Relaxed structures: ZrS2 on MoSeTe

In the stack, the two sheets are strained by up to about 3% to share a cell.

The stack (Mo13S24Se13Te13Zr12), relaxed in r2SCAN+rVV10:
75
Lattice="12.5447 0 0 -6.2724 10.8641 0 0 0 23.9156" pbc="T T F"
Se 7.237 0.279 7.021
Se 3.86 1.114 7.021
Se 0.482 1.95 7.02
Se 9.65 2.786 7.021
Se 6.272 3.621 7.021
Se 2.895 4.457 7.021
Se -0.483 5.293 7.021
Se 8.685 6.129 7.021
Se 5.307 6.964 7.021
Se 1.93 7.8 7.021
Se -1.447 8.636 7.021
Se -4.825 9.471 7.02
Se 4.342 10.307 7.02
Mo -0.001 0 8.604
Mo 9.167 0.836 8.607
Mo 5.79 1.672 8.607
Mo 2.411 2.508 8.606
Mo -0.967 3.344 8.607
Mo 8.202 4.179 8.607
Mo 4.825 5.013 8.607
Mo 1.447 5.849 8.607
Mo -1.929 6.687 8.607
Mo 7.238 7.521 8.605
Mo 3.86 8.355 8.606
Mo 0.484 9.193 8.607
Mo -2.894 10.03 8.605
Te 7.237 0.277 10.441
Te 3.858 1.117 10.437
Te 0.478 1.951 10.435
Te 9.649 2.785 10.44
Te 6.273 3.622 10.441
Te 2.893 4.457 10.442
Te -0.483 5.294 10.443
Te 8.689 6.131 10.438
Te 5.31 6.962 10.435
Te 1.931 7.797 10.442
Te -1.445 8.639 10.439
Te -4.824 9.473 10.429
Te 4.341 10.303 10.433
S 4.494 0.167 14.005
S 10.766 0.173 14.009
S 1.359 1.982 14.008
S 7.628 1.982 14.001
S -1.779 3.79 14.001
S 4.492 3.79 14.001
S 1.357 5.603 13.999
S 7.626 5.601 14.005
S -1.782 7.41 14.003
S 4.488 7.416 14.007
S -4.918 9.22 14.014
S 1.354 9.223 14.001
Zr 0.31 0.17 15.476
Zr 6.583 0.17 15.477
Zr 3.445 1.98 15.477
Zr 9.718 1.98 15.478
Zr 0.309 3.791 15.476
Zr 6.582 3.791 15.478
Zr -2.826 5.603 15.477
Zr 3.446 5.602 15.476
Zr 0.309 7.412 15.476
Zr 6.581 7.413 15.477
Zr -2.827 9.223 15.476
Zr 3.446 9.222 15.477
S 2.401 0.171 16.94
S 8.672 0.171 16.94
S -0.735 1.982 16.941
S 5.537 1.981 16.94
S 2.402 3.792 16.941
S 8.674 3.791 16.941
S -0.735 5.602 16.94
S 5.537 5.602 16.94
S -3.871 7.411 16.941
S 2.4 7.413 16.941
S -0.735 9.223 16.941
S 5.537 9.223 16.941
